Relaxed structures from a DFT study of La on Hf's site in a stack of amorphous HfO2 between Pt(111) electrodes

They can include metastable forms and reference structures, such as a clean host or a free molecule. Learned potentials proposed many of the starting structures, and made any amorphous part.

A periodic cell (Hf46O92Pt75), relaxed in HSE06:
213
Lattice="10.0476 0 0 0.3865 10.0402 0 -0.5314 -0.224 28.2501" pbc="T T T"
Pt 2.813 3.15 0.008
Pt 4.347 8.516 0.043
Pt 6.332 6.438 0.12
Pt 9.082 7.278 0.094
Pt 1.657 7.926 0.054
Pt 4.673 1.244 0.187
Pt 5.478 3.831 0.194
Pt 3.622 5.853 0.244
Pt 8.91 1.514 1.984
Pt 8.594 8.932 2.097
Pt 1.507 2.119 2.246
Pt 9.715 4.15 2.157
Pt 5.92 8.2 2.24
Pt 6.265 0.851 2.27
Pt 7.021 3.475 2.315
Pt 7.839 6.143 2.316
Pt 1.188 9.479 2.304
Pt 3.483 0.11 2.383
Pt 4.218 2.825 2.422
Pt 2.369 4.813 2.357
Pt 0.479 6.779 2.397
Pt 5.127 5.513 2.47
Pt 3.164 7.525 2.468
Pt 7.8 0.35 4.409
Pt 0.359 1.086 4.433
Pt 5.778 2.331 4.538
Pt 8.554 3.024 4.46
Pt 1.195 3.819 4.522
Pt 7.435 7.714 4.508
Pt 5.426 9.704 4.504
Pt 3.012 1.737 4.558
Pt 3.893 4.471 4.634
Pt 6.678 5.03 4.59
Pt 9.338 5.667 4.629
Pt 4.721 7.109 4.641
Pt 10.044 8.373 4.592
Pt 1.943 6.453 4.749
Pt 2.626 9.076 4.712
Pt 4.661 1.22 6.703
Pt 7.397 1.935 6.699
Pt 5.505 3.92 6.748
Pt 7.016 9.296 6.719
Pt 9.3 0.002 6.777
Pt 1.918 0.642 6.828
Pt 0.015 2.681 6.758
Pt 2.747 3.374 6.786
Pt 6.231 6.616 6.844
Pt 8.18 4.663 6.861
Pt 8.938 7.365 6.871
Pt 4.267 8.626 6.852
Pt 0.795 5.322 7.035
Pt 3.516 6.015 6.951
Pt 1.501 8.009 7.122
Pt 4.337 2.779 8.933
Pt 3.653 0.229 9.046
Pt 6.291 0.843 9.046
Pt 1.611 2.285 8.998
Pt 8.918 1.533 9.149
Pt 7.064 3.447 9.062
Pt 5.218 5.441 9.09
Pt 7.784 6.343 9.145
Pt 5.905 8.264 9.111
Pt 2.313 4.953 9.209
Pt 3.201 7.637 9.234
Pt 9.641 4.274 9.27
Pt 8.542 8.964 9.325
Pt 1.256 9.724 9.268
Pt 0.383 7.024 9.392
O 5.297 4.738 11.058
O 2.826 4.96 11.177
O 0.879 0.133 11.287
O 9.251 4.238 11.279
O 3.258 7.8 11.253
O 9.901 6.811 11.435
Hf 3.863 3.095 11.482
Hf 4.831 6.66 11.741
Hf 8.955 0.8 11.824
Hf 7.179 4.076 11.826
Hf 1.338 8.178 11.895
O 3.744 0.98 11.977
Hf 0.975 4.852 12.129
Hf 7.924 7.948 12.105
O 5.839 8.336 12.141
O 7.132 -0.034 12.216
O 6.986 6.072 12.403
O 7.982 2.375 12.568
O 2.146 3.076 12.578
O 5.428 2.948 12.736
O 9.632 8.967 12.911
O 1.808 6.483 13.099
Hf 5.256 0.146 13.155
Hf 2.101 1.123 13.338
O 0.115 1.592 13.308
O 2.187 9.067 13.534
O 4.603 6.438 13.712
O 0.04 4.431 13.903
O 7.198 4.152 14.021
O 7.806 7.701 14.174
O 3.981 1.546 14.395
Hf 8.843 2.776 14.444
Hf 2.992 7.477 14.538
O 4.565 9.059 14.557
Hf 6.669 6.039 14.686
O 6.374 0.832 14.781
Hf 5.577 2.852 14.865
Hf 9.367 8.837 15.122
O 0.599 7.327 15.237
O 8.92 0.873 15.401
O 1.895 1.019 15.379
O 5.09 4.552 15.748
Hf 0.575 5.397 15.651
O 2.578 5.689 15.692
O 8.322 5.647 15.98
O 7.385 2.833 16.136
Hf 3.709 0.202 16.156
O -0.115 3.296 16.174
O 5.765 6.864 16.331
O 3.233 8.085 16.527
O 8.002 8.841 16.634
O 4.962 1.813 16.696
Hf 7.099 0.843 16.844
O 0.517 9.295 16.802
Hf 0.52 1.339 16.866
Hf 4.043 5.858 17.107
Hf 8.427 4.326 17.528
O 2.2 0.287 17.733
O 0.367 5.326 17.665
O 5.752 9.483 17.711
Hf 6.794 7.723 17.836
O 8.83 1.291 17.952
Hf 1.761 8.384 18.037
O 3.441 4.213 18.088
O 1.414 2.579 18.35
O 6.509 4.153 18.302
Hf 4.916 2.893 18.442
O 2.55 6.549 18.625
O 6.637 1.567 18.845
O 7.917 6.16 18.901
O 5.176 6.623 18.913
O 9.318 3.677 19.249
O 4.146 1.246 19.299
Hf 1.314 4.472 19.314
O 0.332 8.097 19.616
Hf 2.211 1.236 19.66
O 7.377 8.54 19.657
O 2.772 8.948 19.757
Hf 8.587 1.873 19.932
Hf 5.739 0.113 20.067
O 0.263 0.689 20.173
Hf 6.38 5.045 20.151
O 4.833 3.726 20.32
Hf 3.656 7.109 20.355
Hf 8.787 7.314 20.558
O 2.094 2.958 20.809
O 2.54 5.421 20.954
O 0.028 5.522 20.953
O 7.397 0.75 21.138
O 7.33 3.442 21.096
O 5.042 8.662 21.264
Hf 1.27 9.091 21.32
O 4.993 5.965 21.483
O 7.556 5.952 21.588
O 2.36 0.522 21.745
O 5.023 1.213 21.666
O 9.406 2.469 21.8
Hf 3.729 3.979 22.043
O 2.573 7.697 22.078
O 0.003 7.789 22.202
Hf 8.855 4.354 22.352
O 7.758 8.402 22.387
Hf 6.141 7.29 22.556
Hf 6.695 1.949 22.688
Hf 1.062 1.951 22.694
Hf 1.289 6.116 22.651
Hf 3.964 0.05 22.958
O 0.854 4.089 23.009
O 0.301 0.029 23.071
O 5.432 3.648 23.174
O 2.923 2.576 23.326
O 2.933 5.238 23.672
O 9.394 5.833 23.71
O 7.939 0.768 23.942
O 7.848 3.347 23.907
O 5.102 8.415 23.884
Hf 9.132 8.913 23.877
O 5.358 1.039 24.027
O 6.174 6.112 24.163
O 0.576 2.34 24.736
O 2.943 0.287 24.843
O 0.764 7.76 24.823
Hf 2.179 3.801 24.912
Hf 6.064 4.292 25.09
O 7.986 7.78 25.208
Hf 8.733 1.918 25.408
O 4.108 3.322 25.615
Hf 9.327 6.235 25.654
Hf 5.759 7.636 25.655
O 9.484 -0.023 25.846
Hf 1.997 9.093 25.796
Hf 4.702 1.306 25.865
O 6.611 2.287 26.008
O 7.943 4.744 26.041
O 0.943 5.035 26.008
O 3.672 8.037 26.244
O 6.073 9.562 26.262
O 5.426 5.789 26.443
Pt 9.35 9.763 27.873
Pt 7.065 1.86 28.032
Pt -0.3 2.362 27.985
Pt 7.964 4.451 28.094
Pt 0.58 4.993 28.111
Pt 1.548 0.314 28.194
Pt 6.581 9.17 28.166
